Relaxed structures: R-3m Bi3Se4(0001) on Cmcm YSi(001)

10 cells of Bi3Se4(0001) on 7 of YSi(001), with [2-1-10] along [310]; the film is strained by +1.5% and −4.3% in the plane and +2.4% along its normal. The learned potential PET-MAD placed the film on the substrate, for up to three pairs of terminations. DFT then relaxed up to 6 Å on each side of the interface, with the rest of the substrate held and the rest of the film rigid, and the same atoms of each slab alone.

The interface (30 Bi, 40 Se, 42 Si and 42 Y atoms), relaxed in r2SCAN+rVV10:
154
Lattice="6.4143 5.2628 0 -10.6906 15.7884 0 0 0 36" pbc="T T F"
Y -2.139 3.858 6.599
Y 2.137 3.858 6.599
Si -0.003 5.894 6.575
Si 4.273 5.894 6.575
Y -4.277 9.121 6.599
Y -0.001 9.121 6.599
Si -6.417 11.157 6.575
Si -2.141 11.157 6.575
Si 2.135 11.157 6.575
Y -6.415 14.383 6.599
Y -2.139 14.383 6.599
Si -8.556 16.42 6.575
Si -4.279 16.42 6.575
Y -4.277 19.646 6.599
Y 0.001 1.488 8.497
Si 0.001 4.475 8.507
Si 4.277 4.475 8.507
Y -2.137 6.751 8.497
Y 2.139 6.751 8.497
Si -6.414 9.738 8.507
Si -2.138 9.738 8.507
Si 2.139 9.738 8.507
Y -4.275 12.013 8.497
Y 0.001 12.013 8.497
Si -8.552 15 8.507
Si -4.276 15 8.507
Y -6.413 17.276 8.497
Y -2.137 17.276 8.497
Y -2.138 3.77 10.43
Y 2.138 3.77 10.43
Si 0 6.028 10.448
Si 4.276 6.028 10.448
Y -4.276 9.033 10.43
Y 0 9.033 10.43
Si -6.415 11.291 10.448
Si -2.138 11.291 10.448
Si 2.138 11.291 10.448
Y -6.415 14.296 10.43
Y -2.138 14.296 10.43
Si -8.553 16.554 10.448
Si -4.277 16.554 10.448
Y -4.276 19.559 10.43
Si 0.013 4.428 12.321
Si 4.278 4.435 12.336
Y 2.131 6.699 12.335
Si -2.143 9.673 12.339
Y 0.011 1.437 12.369
Y -2.158 6.691 12.396
Si -6.402 9.702 12.373
Si 2.129 9.67 12.364
Y -4.263 11.963 12.37
Y -0.004 11.961 12.388
Si -4.279 14.945 12.395
Si -8.547 14.974 12.365
Y -6.415 17.244 12.383
Y -2.143 17.258 12.363
Y -2.126 3.647 14.215
Y 2.154 3.718 14.264
Si 0.019 5.957 14.257
Si 4.24 5.976 14.268
Y -4.318 8.895 14.296
Y -0.024 8.938 14.298
Si -2.116 11.207 14.305
Si -6.405 11.304 14.291
Y -2.088 14.225 14.257
Si -8.516 16.544 14.303
Y -4.337 19.482 14.31
Si 2.082 11.146 14.373
Y -6.443 14.29 14.386
Si -4.273 16.482 14.368
Si -0.19 4.462 16.071
Si 4.295 4.583 16.146
Si 2.332 9.521 16.13
Si -6.433 9.697 16.093
Si -2.447 9.712 16.146
Si -4.028 14.905 16.148
Si -8.919 15.182 16.182
Y -2.119 6.574 16.416
Y -2.049 17.303 16.378
Y -0.15 1.447 16.461
Y 2.077 6.464 16.454
Y -0.172 11.811 16.516
Y -4.222 11.909 16.48
Y -6.469 17.261 16.541
Se -0.536 8.815 17.152
Se -7.035 14.427 17.344
Se 1.651 3.621 17.355
Se -4.323 7.679 17.829
Se -4.229 18.24 17.95
Se -6.354 10.941 18.066
Se -2.114 12.922 18.197
Bi -3.502 15.604 18.725
Bi 2.069 10.256 18.827
Se -1.544 5.31 19.003
Se -0.314 0.643 19.224
Se 2.02 7.173 19.183
Bi -7.172 18.16 19.651
Bi -3.426 9.352 20.096
Bi -1.067 11.262 20.069
Bi 0.58 3.014 20.195
Bi -7.978 15.251 20.185
Bi -5.371 13.731 20.346
Bi 3.708 5.527 20.579
Bi -1.005 7.433 20.599
Se 1.325 5.098 22.73
Se -2.685 6.598 22.74
Se 4.538 7.7 22.703
Se 0.466 9.333 22.72
Se -7.653 12.475 22.743
Se -4.443 15.031 22.692
Se -8.54 16.603 22.74
Se -3.596 10.853 22.755
Se -0.351 13.518 22.779
Se -5.299 19.326 22.761
Bi -0.246 0.553 24.306
Bi 2.961 3.184 24.306
Bi -1.101 4.763 24.306
Bi 2.106 7.395 24.306
Bi -1.957 8.973 24.306
Bi -6.019 10.552 24.306
Bi 1.25 11.605 24.306
Bi -2.812 13.184 24.306
Bi -6.874 14.763 24.306
Bi -3.667 17.394 24.306
Se 0.519 2.885 25.976
Se 3.726 5.516 25.976
Se -0.336 7.095 25.976
Se -4.399 8.674 25.976
Se 2.871 9.726 25.976
Se -1.191 11.305 25.976
Se -5.254 12.884 25.976
Se -9.316 14.463 25.976
Se -2.047 15.516 25.976
Se -6.109 17.094 25.976
Bi 1.267 5.233 27.996
Bi -2.795 6.812 27.996
Bi 4.474 7.864 27.996
Bi 0.412 9.443 27.996
Bi -3.651 11.022 27.996
Bi -7.713 12.601 27.996
Bi -0.443 13.653 27.996
Bi -4.506 15.232 27.996
Bi -8.568 16.811 27.996
Bi -5.361 19.442 27.996
Se -0.301 0.696 29.432
Se 2.906 3.327 29.432
Se -1.157 4.906 29.432
Se 2.05 7.537 29.432
Se -2.012 9.116 29.432
Se -6.074 10.695 29.432
Se 1.195 11.748 29.432
Se -2.867 13.327 29.432
Se -6.93 14.905 29.432
Se -3.722 17.537 29.432

The strained slab of R-3m Bi3Se4(0001) alone (30 Bi and 40 Se atoms), relaxed in r2SCAN+rVV10:
70
Lattice="6.4143 5.2628 0 -10.6906 15.7884 0 0 0 24" pbc="T T F"
Se -0.142 0.363 6.92
Se 3.066 2.995 6.92
Se -0.998 4.573 6.92
Se 2.21 7.205 6.92
Se -1.853 8.784 6.92
Se -5.914 10.364 6.919
Se 1.356 11.416 6.92
Se -2.707 12.995 6.92
Se -6.769 14.574 6.919
Se -3.562 17.205 6.92
Bi 0.618 2.693 8.334
Bi 3.826 5.324 8.334
Bi -0.237 6.902 8.334
Bi -4.298 8.482 8.334
Bi 2.97 9.534 8.335
Bi -1.092 11.114 8.334
Bi -5.154 12.693 8.334
Bi -9.216 14.272 8.334
Bi -1.946 15.324 8.334
Bi -6.009 16.903 8.334
Se 1.384 5.03 10.334
Se -2.679 6.61 10.334
Se 4.591 7.662 10.334
Se 0.529 9.241 10.333
Se -3.534 10.82 10.334
Se -7.596 12.399 10.334
Se -0.327 13.451 10.334
Se -4.388 15.03 10.334
Se -8.451 16.609 10.334
Se -5.244 19.241 10.333
Bi -0.214 0.527 11.997
Bi 2.993 3.158 11.997
Bi -1.069 4.737 11.997
Bi 2.138 7.369 11.997
Bi -1.924 8.948 11.997
Bi -5.987 10.526 11.997
Bi 1.283 11.579 11.997
Bi -2.78 13.158 11.997
Bi -6.842 14.737 11.997
Bi -3.635 17.368 11.997
Se 0.551 2.859 13.668
Se 3.759 5.49 13.668
Se -0.304 7.069 13.668
Se -4.366 8.648 13.668
Se 2.903 9.701 13.668
Se -1.159 11.279 13.668
Se -5.221 12.858 13.668
Se -9.284 14.437 13.668
Se -2.014 15.49 13.668
Se -6.077 17.069 13.668
Bi 1.299 5.207 15.688
Bi -2.763 6.786 15.688
Bi 4.507 7.838 15.688
Bi 0.444 9.417 15.688
Bi -3.618 10.996 15.688
Bi -7.681 12.575 15.688
Bi -0.411 13.627 15.688
Bi -4.473 15.206 15.688
Bi -8.536 16.785 15.688
Bi -5.329 19.416 15.688
Se -0.269 0.67 17.123
Se 2.938 3.301 17.123
Se -1.124 4.88 17.123
Se 2.083 7.512 17.123
Se -1.98 9.091 17.123
Se -6.042 10.669 17.123
Se 1.228 11.722 17.123
Se -2.835 13.301 17.123
Se -6.897 14.88 17.123
Se -3.69 17.511 17.123
